Relaxed point defects in AlIn3O6 (R3)

Each is one defect in a periodic cell, named by the atoms that it adds and removes. Nearby atoms may have rearranged, and its site needn't be the most stable one. Unless it was free, the lattice is the bulk crystal's, which may come from another functional.

One interstitial In atom (Al8In25O48, charge +1), loosely relaxed in r2SCAN:
81
Lattice="-5.3265 -9.2257 0 -10.6529 0 0 -5.3265 -3.0752 -9.3805" pbc="T T T"
Al -15.963 -9.232 -9.178
Al -13.314 -4.575 -9.18
Al -8.023 -4.608 -9.179
Al -10.664 -9.208 -8.757
O -15.229 -7.681 -8.389
O -7.052 -6.023 -8.388
O -15.024 -4.709 -8.388
O -14.991 -10.56 -8.201
O -12.384 -5.89 -8.156
O -9.658 -4.781 -8.198
O -12.653 -3.069 -8.197
O -7.35 -3.14 -8.158
O -17.563 -9.384 -8.147
O -9.62 -10.52 -8.028
O -12.316 -9.453 -8.029
O -10.049 -7.654 -8.024
In -13.311 -7.671 -7.468
In -8.005 -7.694 -7.478
In -10.661 -3.061 -7.477
In -5.343 -3.046 -7.478
In -15.987 -6.137 -7.16
In -18.626 -10.752 -6.628
In -13.338 -10.773 -6.635
In -10.678 -6.111 -6.632
O -14.015 -8.98 -5.801
O -17.018 -7.537 -5.797
O -8.783 -6.429 -5.81
O -14.274 -6.333 -5.782
O -6.039 -4.551 -5.797
O -14.519 -3.01 -5.804
O -11.459 -11.072 -5.724
O -16.777 -11.043 -5.731
O -8.657 -8.976 -5.723
O -11.877 -7.587 -5.717
O -11.352 -4.368 -5.73
O -9.194 -2.999 -5.736
In -15.967 -9.259 -5.052
In -10.667 -9.21 -5.071
In -8.06 -4.591 -5.06
In -13.302 -4.563 -5.049
In -5.37 -6.131 -4.457
Al -13.277 -7.764 -4.429
Al -8.111 -7.675 -4.437
Al -10.664 -3.063 -4.435
Al -5.282 -2.965 -4.432
O -14.889 -8.052 -3.573
O -7.545 -6.133 -3.592
O -4.233 -4.217 -3.572
O -12.292 -9.073 -3.545
O -7.009 -8.964 -3.538
O -9.728 -7.868 -3.546
O -12.702 -6.169 -3.53
O -9.708 -4.387 -3.497
O -6.945 -3.274 -3.54
O -12.286 -3.216 -3.495
O -9.987 -1.578 -3.493
O -4.641 -1.46 -3.549
In -10.681 -6.143 -2.795
In -7.976 -1.542 -2.796
In -2.67 -1.494 -2.796
In -15.956 -9.201 -2.03
In -10.66 -9.211 -1.996
In -5.267 -6.15 -2.04
In -13.341 -4.567 -2.031
In -7.976 -4.647 -2.036
O -8.795 -9.476 -1.057
O -14.082 -9.446 -1.081
O -11.358 -7.467 -1.054
O -9.142 -6.131 -1.085
O -11.47 -4.91 -1.117
O -8.639 -2.853 -1.12
O -3.425 -2.833 -1.081
O -6.491 -1.466 -1.054
O -11.852 -1.436 -1.118
O -5.943 -7.619 -0.698
O -3.715 -5.919 -0.672
O -6.286 -4.873 -0.707
In -10.648 -3.063 -0.684
In -13.285 -7.676 -0.262
In -8.003 -7.702 -0.274
In -5.353 -3.038 -0.267

One interstitial In atom (Al8In25O48, charge +2, atomic moments summing to 0.8 μB), loosely relaxed in r2SCAN:
81
Lattice="-5.3265 -9.2257 0 -10.6529 0 0 -5.3265 -3.0752 -9.3805" pbc="T T T"
Al -15.963 -9.237 -9.178
Al -13.313 -4.565 -9.179
Al -8.03 -4.609 -9.178
Al -10.66 -9.211 -8.801
O -15.194 -7.691 -8.418
O -7.077 -6.048 -8.418
O -15.034 -4.67 -8.415
O -14.993 -10.542 -8.179
O -17.58 -9.394 -8.161
O -12.366 -5.888 -8.163
O -9.643 -4.794 -8.177
O -12.667 -3.072 -8.179
O -7.358 -3.124 -8.164
O -9.63 -10.529 -8.041
O -12.314 -9.444 -8.039
O -10.033 -7.661 -8.039
In -13.287 -7.661 -7.462
In -8.002 -7.713 -7.461
In -10.658 -3.062 -7.474
In -5.364 -3.035 -7.463
In -15.986 -6.136 -7.28
In -18.655 -10.781 -6.619
In -13.346 -10.73 -6.619
In -10.632 -6.126 -6.62
O -6.068 -4.542 -5.852
O -17.006 -7.572 -5.849
O -14.234 -6.306 -5.844
O -16.809 -11.071 -5.718
O -11.471 -11.067 -5.707
O -8.652 -8.991 -5.708
O -14.039 -8.941 -5.696
O -11.857 -7.582 -5.706
O -8.735 -6.424 -5.7
O -11.304 -4.384 -5.718
O -14.532 -3.049 -5.695
O -9.194 -2.959 -5.718
In -16 -9.289 -5.057
In -13.251 -4.573 -5.056
In -8.056 -4.551 -5.057
In -10.661 -9.212 -5.039
In -5.337 -6.137 -4.654
Al -13.266 -7.712 -4.415
Al -8.061 -7.705 -4.416
Al -10.66 -3.062 -4.435
Al -5.327 -2.99 -4.413
O -12.315 -9.024 -3.516
O -6.977 -8.984 -3.541
O -9.67 -7.871 -3.514
O -15 -7.729 -3.494
O -7.211 -6.191 -3.497
O -12.698 -6.134 -3.539
O -4.445 -4.485 -3.496
O -9.671 -4.405 -3.494
O -6.976 -3.29 -3.541
O -12.316 -3.244 -3.491
O -9.991 -1.533 -3.493
O -4.667 -1.511 -3.515
In -10.679 -6.165 -2.791
In -7.961 -1.527 -2.792
In -2.684 -1.491 -2.791
In -5.328 -6.138 -2.134
In -15.97 -9.219 -1.991
In -10.66 -9.212 -1.967
In -13.326 -4.582 -1.991
In -8.007 -4.612 -1.992
O -8.797 -9.486 -1.05
O -14.076 -9.422 -1.113
O -9.131 -6.148 -1.113
O -11.453 -4.924 -1.119
O -8.65 -2.819 -1.119
O -3.446 -2.843 -1.113
O -11.875 -1.445 -1.118
O -11.356 -7.464 -1.05
O -6.499 -1.463 -1.049
O -5.961 -7.575 -0.775
O -3.773 -5.961 -0.771
O -6.261 -4.878 -0.773
In -10.658 -3.063 -0.74
In -13.287 -7.671 -0.261
In -8.011 -7.707 -0.263
In -5.354 -3.033 -0.262

O in place of one Al atom (Al7In24O49, charge +1, atomic moments summing to 1.7 μB), loosely relaxed in r2SCAN:
80
Lattice="-5.3265 -9.2257 0 -10.6529 0 0 -5.3265 -3.0752 -9.3805" pbc="T T T"
Al -15.992 -9.23 -9.147
Al -10.658 -9.232 -9.137
Al -13.309 -4.613 -9.123
Al -7.983 -4.639 -9.134
O -12.337 -9.38 -8.255
O -7.022 -6.019 -8.269
O -7.333 -3.087 -8.251
O -15.016 -10.602 -8.235
O -9.679 -10.576 -8.22
O -17.639 -9.384 -8.202
O -15.296 -7.718 -8.226
O -10.005 -7.698 -8.207
O -12.323 -5.952 -8.216
O -14.96 -4.83 -8.239
O -9.638 -4.806 -8.21
O -12.613 -3.085 -8.237
In -13.319 -7.674 -7.453
In -8.017 -7.686 -7.447
In -10.65 -3.104 -7.437
In -5.322 -3.117 -7.371
In -13.386 -10.762 -6.743
In -18.59 -10.724 -6.711
In -15.987 -6.198 -6.707
In -10.661 -6.148 -6.695
O -11.455 -10.857 -5.991
O -14.331 -3.06 -5.952
O -6.128 -4.49 -5.929
O -16.732 -11.037 -5.751
O -11.842 -7.607 -5.753
O -14.013 -9.017 -5.748
O -8.697 -9.049 -5.704
O -17.167 -7.657 -5.729
O -8.826 -6.475 -5.72
O -14.122 -6.433 -5.745
O -11.316 -4.411 -5.718
O -9.118 -3.02 -5.714
In -10.677 -9.184 -5.064
In -7.958 -4.662 -5.099
In -15.973 -9.227 -5.017
In -13.321 -4.603 -5.042
Al -13.325 -7.675 -4.465
Al -10.623 -3.071 -4.454
Al -7.998 -7.717 -4.449
O -5.468 -2.835 -3.957
O -7.022 -9.052 -3.498
O -12.31 -9.019 -3.523
O -14.965 -7.897 -3.502
O -9.661 -7.929 -3.495
O -12.612 -6.174 -3.53
O -7.327 -6.134 -3.517
O -9.562 -4.402 -3.516
O -12.276 -3.261 -3.517
O -9.985 -1.545 -3.5
O -4.143 -4.616 -3.444
O -6.78 -3.058 -3.445
O -4.823 -1.629 -3.449
In -5.339 -6.185 -2.768
In -10.632 -6.137 -2.807
In -2.607 -1.582 -2.733
In -8.046 -1.421 -2.708
In -16.001 -9.214 -1.97
In -10.703 -9.142 -1.911
In -13.266 -4.651 -1.938
In -8.02 -4.683 -1.928
O -8.813 -9.537 -1.114
O -6.042 -7.458 -1.075
O -9.183 -6.167 -1.073
O -11.392 -4.874 -1.082
O -6.125 -4.868 -1.089
O -8.652 -2.869 -1.108
O -3.368 -2.869 -1.087
O -14.139 -9.499 -1.031
O -11.415 -7.42 -1.049
O -14.499 -6.092 -1.034
O -11.822 -1.482 -1.048
O -6.498 -1.453 -1.049
In -13.362 -7.685 -0.308
In -7.988 -7.74 -0.349
In -10.628 -3.062 -0.339
In -5.328 -3.067 -0.343

O in place of one Al atom (Al7In24O49, charge -1), loosely relaxed in r2SCAN:
80
Lattice="-5.3265 -9.2257 0 -10.6529 0 0 -5.3265 -3.0752 -9.3805" pbc="T T T"
Al -15.978 -9.224 -9.172
Al -10.661 -9.234 -9.148
Al -13.322 -4.61 -9.14
Al -7.981 -4.615 -9.132
O -12.346 -9.361 -8.285
O -7.022 -6.009 -8.277
O -12.588 -3.076 -8.297
O -15.02 -10.584 -8.244
O -9.677 -10.564 -8.234
O -17.635 -9.374 -8.235
O -15.284 -7.721 -8.222
O -9.998 -7.695 -8.222
O -12.307 -5.943 -8.22
O -14.963 -4.786 -8.217
O -9.641 -4.809 -8.226
O -7.327 -3.091 -8.234
In -13.292 -7.664 -7.463
In -8.02 -7.677 -7.453
In -10.65 -3.104 -7.462
In -5.328 -3.082 -7.232
In -18.588 -10.72 -6.747
In -13.39 -10.744 -6.743
In -15.968 -6.225 -6.729
In -10.647 -6.143 -6.683
O -11.565 -10.917 -5.903
O -6.073 -4.561 -5.891
O -14.322 -2.983 -5.909
O -16.743 -11.028 -5.77
O -14.032 -8.986 -5.754
O -17.166 -7.678 -5.762
O -11.814 -7.625 -5.751
O -11.364 -4.403 -5.761
O -9.172 -3.03 -5.759
O -8.703 -9.02 -5.742
O -14.103 -6.419 -5.744
O -8.794 -6.421 -5.733
In -10.684 -9.298 -5.096
In -13.367 -4.556 -5.075
In -15.977 -9.231 -5.017
In -7.912 -4.577 -5.044
Al -13.307 -7.672 -4.472
Al -8.004 -7.7 -4.47
Al -10.646 -3.094 -4.477
O -12.311 -9.034 -3.527
O -7.01 -9.039 -3.514
O -14.97 -7.853 -3.515
O -9.664 -7.947 -3.525
O -12.643 -6.158 -3.532
O -7.328 -6.188 -3.52
O -9.69 -4.445 -3.541
O -12.285 -3.259 -3.521
O -4.626 -1.616 -3.453
O -10.007 -1.54 -3.518
O -4.181 -4.456 -3.416
O -7.226 -3.291 -3.43
O -5.227 -3.001 -3.416
In -10.647 -6.173 -2.824
In -5.353 -6.144 -2.77
In -8.017 -1.505 -2.77
In -2.573 -1.559 -2.732
In -15.968 -9.209 -1.981
In -8.039 -4.626 -1.964
In -10.676 -9.186 -1.949
In -13.243 -4.637 -1.945
O -14.104 -9.501 -1.087
O -8.795 -9.509 -1.082
O -6.022 -7.466 -1.081
O -11.391 -7.439 -1.081
O -14.486 -6.085 -1.062
O -9.168 -6.144 -1.087
O -11.388 -4.869 -1.068
O -6.124 -4.887 -1.085
O -3.34 -2.863 -1.07
O -11.812 -1.463 -1.058
O -6.489 -1.485 -1.085
O -8.689 -2.861 -1.024
In -5.319 -3.081 -0.375
In -13.353 -7.69 -0.334
In -7.969 -7.714 -0.342
In -10.639 -3.042 -0.318

O in place of one Al atom (Al7In24O49, charge -3), loosely relaxed in r2SCAN:
80
Lattice="-5.3265 -9.2257 0 -10.6529 0 0 -5.3265 -3.0752 -9.3805" pbc="T T T"
Al -10.632 -9.206 -9.177
Al -15.964 -9.217 -9.14
Al -13.321 -4.604 -9.124
Al -7.981 -4.585 -9.136
O -12.318 -9.378 -8.285
O -6.993 -6.002 -8.291
O -12.606 -3.056 -8.279
O -15.02 -10.58 -8.207
O -9.666 -10.534 -8.232
O -17.621 -9.346 -8.212
O -15.246 -7.715 -8.215
O -9.993 -7.665 -8.207
O -12.301 -5.939 -8.205
O -14.969 -4.768 -8.166
O -9.634 -4.793 -8.175
O -7.301 -3.066 -8.236
In -13.238 -7.693 -7.449
In -8.023 -7.628 -7.438
In -10.673 -3.104 -7.438
In -5.296 -2.996 -7.299
In -13.393 -10.762 -6.72
In -18.581 -10.67 -6.735
In -15.881 -6.248 -6.716
In -10.684 -6.131 -6.62
O -6.423 -4.523 -6.203
O -11.568 -10.943 -5.896
O -14.336 -2.931 -5.927
O -16.753 -10.99 -5.758
O -14.034 -8.996 -5.761
O -8.692 -8.965 -5.751
O -17.158 -7.625 -5.766
O -13.982 -6.443 -5.786
O -11.757 -7.708 -5.742
O -8.799 -6.374 -5.723
O -11.444 -4.377 -5.739
O -9.216 -3.018 -5.736
O -5.428 -4.844 -5.053
In -10.638 -9.381 -4.983
In -15.978 -9.194 -5.004
In -13.498 -4.521 -4.956
In -8.03 -4.556 -4.879
Al -13.271 -7.673 -4.464
Al -10.704 -3.06 -4.454
Al -8.024 -7.667 -4.443
O -12.369 -9.018 -3.495
O -7.009 -9.013 -3.525
O -14.978 -7.813 -3.545
O -9.646 -7.82 -3.513
O -12.595 -6.192 -3.523
O -7.389 -6.191 -3.459
O -9.771 -4.402 -3.495
O -12.286 -3.198 -3.495
O -9.991 -1.515 -3.517
O -7.237 -3.344 -3.363
O -4.625 -1.316 -3.37
O -4.075 -4.471 -3.24
In -5.352 -6.026 -2.875
In -10.653 -6.153 -2.794
In -7.975 -1.538 -2.774
In -2.694 -1.543 -2.768
In -15.978 -9.175 -2.019
In -10.651 -9.179 -1.959
In -13.232 -4.631 -1.888
In -8.03 -4.608 -1.9
O -14.132 -9.501 -1.064
O -6.008 -7.43 -1.105
O -11.816 -1.429 -1.072
O -8.795 -9.469 -0.995
O -11.366 -7.444 -1.041
O -14.461 -6.09 -0.997
O -9.163 -6.117 -1.036
O -11.379 -4.863 -1.031
O -6.112 -4.867 -1.042
O -8.705 -2.846 -0.971
O -3.325 -2.827 -1
O -6.509 -1.464 -1.028
In -5.304 -3.052 -0.363
In -13.337 -7.697 -0.347
In -7.944 -7.691 -0.348
In -10.661 -3.008 -0.325

O in place of one Al atom (Al7In24O49, charge -5), loosely relaxed in r2SCAN:
80
Lattice="-5.3265 -9.2257 0 -10.6529 0 0 -5.3265 -3.0752 -9.3805" pbc="T T T"
Al -10.646 -9.18 -9.18
Al -15.974 -9.221 -9.132
Al -13.298 -4.6 -9.124
Al -7.827 -4.601 -8.854
O -7.044 -6.351 -8.529
O -7.31 -2.792 -8.411
O -12.329 -9.293 -8.301
O -12.595 -3.063 -8.259
O -15.065 -10.563 -8.209
O -9.692 -10.551 -8.21
O -17.631 -9.414 -8.2
O -15.273 -7.709 -8.175
O -10.011 -7.66 -8.183
O -12.264 -5.903 -8.193
O -14.931 -4.789 -8.188
O -9.593 -4.773 -8.107
In -8.05 -7.728 -7.388
In -13.268 -7.629 -7.448
In -10.655 -3.091 -7.402
In -5.362 -3.054 -7.316
O -6.837 -4.572 -6.991
In -13.402 -10.73 -6.801
In -18.609 -10.751 -6.696
In -16.004 -6.154 -6.652
In -10.645 -6.11 -6.567
O -11.609 -11 -5.887
O -14.394 -3.027 -5.934
O -14.027 -9.002 -5.759
O -17.195 -7.71 -5.754
O -13.995 -6.436 -5.79
O -16.755 -11.005 -5.738
O -8.721 -9.032 -5.723
O -11.753 -7.701 -5.737
O -8.752 -6.389 -5.701
O -11.457 -4.377 -5.701
O -9.165 -3.018 -5.73
In -7.656 -4.535 -5.054
In -10.677 -9.411 -4.991
In -15.967 -9.206 -4.986
O -5.56 -5.155 -4.881
In -13.554 -4.544 -4.841
Al -13.283 -7.669 -4.473
Al -8.034 -7.666 -4.408
Al -10.649 -3.089 -4.439
O -12.371 -9.02 -3.508
O -7.008 -9.031 -3.487
O -14.956 -7.833 -3.526
O -9.688 -7.815 -3.535
O -12.629 -6.193 -3.521
O -9.717 -4.412 -3.517
O -9.978 -1.512 -3.495
O -7.444 -6.256 -3.354
O -7.203 -3.305 -3.408
O -12.236 -3.161 -3.445
O -4.624 -1.317 -3.388
O -4.021 -4.321 -3.087
In -5.31 -5.96 -2.937
In -10.669 -6.12 -2.827
In -7.97 -1.533 -2.778
In -2.707 -1.537 -2.676
In -15.981 -9.168 -1.989
In -10.646 -9.163 -1.974
In -8.025 -4.615 -2.008
In -13.216 -4.533 -1.73
O -14.115 -9.495 -1.057
O -8.801 -9.401 -1.058
O -11.383 -7.438 -1.059
O -5.951 -7.374 -1.135
O -11.329 -4.896 -1.077
O -6.11 -4.827 -1.061
O -9.179 -6.065 -1.026
O -8.654 -2.86 -0.988
O -6.497 -1.442 -1.025
O -14.43 -6.053 -0.941
O -3.339 -2.71 -0.944
O -11.756 -1.413 -0.941
In -7.938 -7.611 -0.495
In -13.34 -7.689 -0.324
In -10.594 -3.053 -0.306
In -5.29 -3.029 -0.344

O in place of one Al atom (Al7In24O49, charge +2, atomic moments summing to 2.6 μB), loosely relaxed in r2SCAN:
80
Lattice="-5.3265 -9.2257 0 -10.6529 0 0 -5.3265 -3.0752 -9.3805" pbc="T T T"
Al -15.994 -9.229 -9.131
Al -10.654 -9.221 -9.137
Al -13.317 -4.635 -9.124
Al -8 -4.629 -9.138
O -14.973 -4.852 -8.255
O -7.357 -3.075 -8.262
O -15.024 -10.605 -8.224
O -9.667 -10.571 -8.219
O -17.65 -9.378 -8.197
O -12.316 -9.404 -8.219
O -15.294 -7.716 -8.22
O -9.997 -7.695 -8.203
O -12.329 -5.962 -8.211
O -7.014 -5.975 -8.228
O -9.649 -4.798 -8.209
O -12.67 -3.103 -8.171
In -5.342 -3.117 -7.549
In -13.312 -7.689 -7.447
In -8.012 -7.665 -7.446
In -10.661 -3.105 -7.428
In -13.39 -10.769 -6.739
In -18.594 -10.684 -6.706
In -15.962 -6.201 -6.708
In -10.659 -6.154 -6.698
O -14.313 -3.161 -6.081
O -11.399 -10.873 -6.049
O -6.14 -4.435 -6.001
O -16.753 -11.041 -5.748
O -14.008 -9.031 -5.742
O -8.707 -9.046 -5.694
O -17.163 -7.644 -5.732
O -11.843 -7.606 -5.746
O -8.819 -6.468 -5.719
O -14.121 -6.441 -5.739
O -11.304 -4.414 -5.711
O -9.113 -3.02 -5.708
In -7.971 -4.659 -5.078
In -15.973 -9.226 -5.021
In -10.681 -9.165 -5.04
In -13.276 -4.655 -5.009
Al -13.328 -7.69 -4.456
Al -7.993 -7.708 -4.442
Al -10.624 -3.069 -4.444
O -5.449 -2.837 -3.952
O -12.305 -9.033 -3.52
O -7.019 -9.044 -3.5
O -14.965 -7.902 -3.501
O -9.655 -7.919 -3.485
O -12.614 -6.192 -3.508
O -7.314 -6.113 -3.527
O -4.145 -4.618 -3.47
O -9.566 -4.401 -3.505
O -12.293 -3.259 -3.524
O -6.772 -3.043 -3.471
O -4.809 -1.622 -3.469
O -9.988 -1.546 -3.498
In -5.329 -6.188 -2.757
In -10.634 -6.137 -2.788
In -2.597 -1.572 -2.719
In -8.05 -1.42 -2.699
In -16.002 -9.211 -1.982
In -10.701 -9.146 -1.908
In -8.014 -4.681 -1.923
In -13.281 -4.646 -1.935
O -8.812 -9.537 -1.116
O -6.042 -7.464 -1.062
O -9.185 -6.152 -1.06
O -11.41 -4.877 -1.067
O -6.127 -4.872 -1.077
O -8.648 -2.865 -1.113
O -3.366 -2.867 -1.075
O -14.144 -9.495 -1.014
O -11.408 -7.432 -1.024
O -14.504 -6.09 -1.034
O -11.818 -1.474 -1.035
O -6.502 -1.439 -1.027
In -8 -7.73 -0.359
In -10.629 -3.071 -0.356
In -13.359 -7.677 -0.321
In -5.332 -3.066 -0.34

O in place of one Al atom (Al7In24O49, charge -2, atomic moments summing to 0.9 μB), loosely relaxed in r2SCAN:
80
Lattice="-5.3265 -9.2257 0 -10.6529 0 0 -5.3265 -3.0752 -9.3805" pbc="T T T"
Al -15.988 -9.226 -9.172
Al -10.651 -9.231 -9.151
Al -13.325 -4.619 -9.147
Al -7.982 -4.609 -9.126
O -12.341 -9.374 -8.285
O -7.016 -6 -8.27
O -12.603 -3.079 -8.288
O -15.024 -10.589 -8.245
O -9.689 -10.573 -8.211
O -17.634 -9.378 -8.22
O -15.289 -7.728 -8.229
O -9.998 -7.686 -8.231
O -12.304 -5.95 -8.244
O -14.963 -4.785 -8.208
O -9.647 -4.808 -8.24
O -7.324 -3.09 -8.22
In -13.291 -7.669 -7.48
In -8.023 -7.672 -7.464
In -10.662 -3.108 -7.467
In -5.328 -3.084 -7.212
In -13.393 -10.76 -6.738
In -18.595 -10.722 -6.732
In -15.964 -6.226 -6.725
In -10.656 -6.133 -6.706
O -11.575 -10.922 -5.881
O -6.079 -4.567 -5.891
O -14.332 -2.971 -5.881
O -16.747 -11.027 -5.772
O -14.031 -9.003 -5.767
O -8.701 -9.003 -5.756
O -17.164 -7.678 -5.766
O -11.812 -7.638 -5.786
O -14.093 -6.449 -5.774
O -8.793 -6.408 -5.755
O -11.408 -4.405 -5.779
O -9.193 -3.047 -5.775
In -10.686 -9.281 -5.114
In -15.975 -9.234 -5.019
In -13.417 -4.574 -5.037
In -7.913 -4.574 -5.021
Al -13.299 -7.69 -4.479
Al -8.009 -7.695 -4.474
Al -10.665 -3.109 -4.484
O -12.591 -6.222 -3.551
O -9.736 -4.46 -3.558
O -12.312 -9.049 -3.538
O -7.003 -9.036 -3.522
O -14.962 -7.888 -3.526
O -9.657 -7.913 -3.538
O -7.345 -6.213 -3.518
O -12.288 -3.257 -3.523
O -10.012 -1.554 -3.523
O -4.546 -1.363 -3.452
O -4.123 -4.661 -3.42
O -7.307 -3.348 -3.413
O -5.142 -2.67 -3.286
In -10.645 -6.173 -2.829
In -5.362 -6.152 -2.792
In -7.998 -1.538 -2.793
In -2.537 -1.559 -2.714
In -15.946 -9.207 -1.996
In -13.272 -4.677 -1.977
In -8.052 -4.633 -1.964
In -10.668 -9.154 -1.944
O -14.097 -9.51 -1.09
O -8.788 -9.501 -1.057
O -6.018 -7.474 -1.088
O -11.397 -7.436 -1.063
O -9.175 -6.147 -1.081
O -11.413 -4.873 -1.066
O -6.132 -4.898 -1.073
O -3.305 -2.863 -1.062
O -6.49 -1.46 -1.077
O -14.483 -6.106 -1.01
O -8.7 -2.866 -1.007
O -11.794 -1.443 -1.043
In -5.308 -3.077 -0.45
In -13.357 -7.704 -0.318
In -7.96 -7.71 -0.34
In -10.652 -3.051 -0.321

O in place of one Al atom (Al7In24O49, charge -4, atomic moments summing to 0.9 μB), loosely relaxed in r2SCAN:
80
Lattice="-5.3265 -9.2257 0 -10.6529 0 0 -5.3265 -3.0752 -9.3805" pbc="T T T"
Al -10.638 -9.2 -9.167
Al -15.972 -9.213 -9.124
Al -13.315 -4.601 -9.119
Al -7.979 -4.571 -9.15
O -7.068 -6.109 -8.451
O -12.326 -9.348 -8.285
O -12.604 -3.058 -8.264
O -7.315 -2.971 -8.346
O -15.039 -10.573 -8.204
O -9.681 -10.548 -8.215
O -17.63 -9.367 -8.206
O -15.284 -7.697 -8.171
O -9.994 -7.662 -8.199
O -12.29 -5.929 -8.198
O -14.949 -4.769 -8.171
O -9.63 -4.779 -8.184
In -13.266 -7.667 -7.444
In -8.018 -7.644 -7.417
In -10.663 -3.103 -7.418
In -5.324 -3.029 -7.274
In -13.397 -10.768 -6.756
In -18.599 -10.703 -6.716
In -15.929 -6.158 -6.625
In -10.65 -6.127 -6.603
O -6.651 -4.536 -6.618
O -11.589 -10.961 -5.884
O -14.35 -2.981 -5.908
O -16.752 -11.001 -5.754
O -14.024 -9.003 -5.762
O -17.173 -7.656 -5.761
O -13.976 -6.437 -5.781
O -8.705 -8.99 -5.744
O -11.756 -7.697 -5.739
O -8.772 -6.377 -5.704
O -11.433 -4.386 -5.727
O -9.18 -3.033 -5.726
In -10.658 -9.379 -4.994
In -15.97 -9.199 -5.01
O -5.468 -5.042 -4.852
In -13.489 -4.538 -4.895
In -7.786 -4.543 -4.918
Al -13.272 -7.671 -4.463
Al -10.647 -3.084 -4.451
Al -8.033 -7.662 -4.431
O -12.369 -9.014 -3.498
O -7.011 -9.023 -3.524
O -14.965 -7.826 -3.535
O -9.667 -7.82 -3.517
O -12.602 -6.19 -3.511
O -9.714 -4.411 -3.507
O -12.243 -3.202 -3.482
O -9.979 -1.513 -3.519
O -7.426 -6.228 -3.386
O -4.633 -1.311 -3.394
O -7.198 -3.31 -3.339
O -4.039 -4.398 -3.165
In -5.331 -6.008 -2.885
In -10.646 -6.132 -2.804
In -2.701 -1.556 -2.789
In -7.981 -1.525 -2.768
In -15.986 -9.175 -2.017
In -10.652 -9.175 -1.971
In -8.036 -4.607 -1.934
In -13.216 -4.596 -1.816
O -14.132 -9.496 -1.061
O -5.982 -7.412 -1.114
O -11.805 -1.436 -1.076
O -8.794 -9.448 -1.04
O -11.37 -7.443 -1.044
O -14.448 -6.076 -0.97
O -9.171 -6.094 -1.013
O -11.35 -4.873 -1.043
O -6.116 -4.863 -1.042
O -8.694 -2.85 -0.967
O -3.371 -2.774 -1.043
O -6.511 -1.446 -1.021
In -7.942 -7.658 -0.403
In -5.319 -3.049 -0.362
In -13.337 -7.697 -0.333
In -10.642 -3.014 -0.288

O in place of one In atom (Al8In23O49, charge +1), loosely relaxed in r2SCAN:
80
Lattice="-5.3265 -9.2257 0 -10.6529 0 0 -5.3265 -3.0752 -9.3805" pbc="T T T"
Al -10.638 -9.249 -9.158
Al -13.346 -4.603 -9.177
Al -7.972 -4.582 -9.179
Al -15.992 -9.219 -9.123
O -9.945 -7.813 -8.298
O -12.474 -5.969 -8.33
O -9.569 -4.713 -8.293
O -14.988 -10.553 -8.181
O -9.642 -10.608 -8.222
O -17.64 -9.397 -8.183
O -12.298 -9.39 -8.171
O -15.325 -7.69 -8.202
O -7.006 -5.945 -8.218
O -15 -4.783 -8.233
O -12.617 -3.129 -8.167
O -7.306 -3.053 -8.22
In -13.314 -7.652 -7.525
In -8.09 -7.637 -7.461
In -10.599 -3.138 -7.507
In -5.327 -3.072 -7.465
In -18.616 -10.771 -6.698
In -13.32 -10.758 -6.686
In -15.993 -6.143 -6.71
O -10.879 -6.23 -6.29
O -11.615 -7.325 -5.78
O -11.307 -5.024 -5.795
O -11.45 -11.009 -5.747
O -8.667 -9.038 -5.73
O -13.935 -8.941 -5.75
O -17.152 -7.617 -5.746
O -8.717 -6.46 -5.715
O -14.099 -6.434 -5.739
O -6.022 -4.394 -5.746
O -14.472 -3.017 -5.738
O -9.205 -3.044 -5.738
O -11.424 -1.942 -5.744
In -15.981 -9.231 -5.079
In -10.601 -9.238 -5.007
In -13.383 -4.623 -4.969
In -8.003 -4.625 -5.047
Al -7.977 -7.715 -4.428
Al -5.343 -3.069 -4.447
Al -13.453 -7.645 -4.346
Al -10.546 -2.944 -4.329
O -6.981 -9.076 -3.555
O -12.308 -8.949 -3.615
O -12.248 -3.301 -3.61
O -7.01 -3.241 -3.552
O -15.054 -7.853 -3.518
O -9.653 -7.859 -3.528
O -12.691 -6.162 -3.491
O -7.344 -6.162 -3.507
O -9.696 -4.399 -3.539
O -4.352 -4.405 -3.511
O -9.913 -1.452 -3.533
O -4.66 -1.543 -3.522
In -10.672 -6.141 -2.751
In -2.661 -1.574 -2.784
In -7.913 -1.491 -2.76
In -5.37 -6.113 -2.737
In -15.982 -9.205 -1.977
In -10.614 -9.243 -1.955
In -7.973 -4.578 -1.978
In -13.362 -4.615 -1.931
O -14.089 -9.473 -1.078
O -8.721 -9.455 -1.115
O -14.493 -6.158 -1.109
O -11.475 -4.896 -1.057
O -6.124 -4.867 -1.056
O -8.744 -2.828 -1.131
O -3.371 -2.843 -1.079
O -11.811 -1.492 -1.1
O -6.482 -1.482 -1.068
O -11.331 -7.486 -1.044
O -6.041 -7.471 -1.047
O -9.17 -6.056 -1.05
In -13.293 -7.683 -0.318
In -7.999 -7.648 -0.33
In -10.673 -3.086 -0.34
In -5.321 -3.083 -0.08
